Crystal record: Fr2AgAu5S4 (P-1)

Fr2AgAu5S4 was derived from FrCu3S2 (P-3m1; itself a constructed crystal) by replacing Cu by Ag, then replacing 83.3% of the Ag by Au in an ordered pattern.

Method
The geometry is from PBEsol (our DFT code, 480 eV cutoff) under symmetry constraints. Single-point runs followed with the hybrid HSE06 (VASP). Values from the machine-learned potential PET-MAD-S 1.6 follow a separate relaxation.

Computing times, on virtual CPUs of a shared AMD EPYC server
Method | k-points | One run
PBEsol (our DFT code) | 4×4×4 | 1.8 min on 1 CPU
r2SCAN (our DFT code) | 4×4×4 | 58 s on 2 CPUs
DD-PBE0 (our DFT code) | 3×3×3 | 85 s on 4 CPUs
HSE06 (VASP) | 3×3×3 | not given
PET-MAD-S 1.6 | n/a | under 1 s on 1 CPU
One run is the wall time to compute the 12-atom cell from scratch, at fixed geometry with those k-points, plus any analysis of its bands, orbitals and charges, which differs between methods. One run of DD-PBE0 (our DFT code) leaves out the run for its permittivity. Semilocal runs correct the energies, forces and stresses of HSE06 (VASP) for a coarse k-mesh, and a single run's time leaves them out.

The cell's proportions changed by 22% as it relaxed. The formation energy's elemental references include the S8 molecule. The HSE06 k-mesh is coarse, which can put its gap about 0.05 eV off.

Structure
The crystal is triclinic (P-1). Its primitive cell in fractional coordinates:
a, b, c = 6.039, 8.337, 8.294 Å; α, β, γ = 79.83°, 111.05°, 114.25°
S 0.1137 0.4405 0.7775
S 0.6143 0.9515 0.2789
S 0.8863 0.5595 0.2225
S 0.3857 0.0485 0.7211
Au 0.7555 0.2557 0.2478
Au 0.2445 0.7443 0.7522
Au 0.5 0 0.5
Au 0.5 0.5 0
Au 0 0 0.5
Ag 0 0.5 0
Fr 0 0 0
Fr 0.5 0.5 0.5

Properties
Property | PBEsol | HSE06 | PET-MAD-S 1.6
Band gap (eV) | 1.54 | 2.42 | n/a
Formation energy (eV/atom) | −0.434 | n/a | −0.556
Volume per atom (Å³) | 29.59 | n/a | 30.95
Bulk modulus (GPa) | 11 | n/a | 11

In PBEsol the gap is indirect; the valence edge is mainly S p and Au d. BEEF-vdW in the program VASP disagrees on the volume per atom, giving 34.66 Å³.

Stability
At 0 K, PBEsol finds a vibration that is very soft or unstable, though r2SCAN in our DFT code finds no imaginary vibration at the zone centre.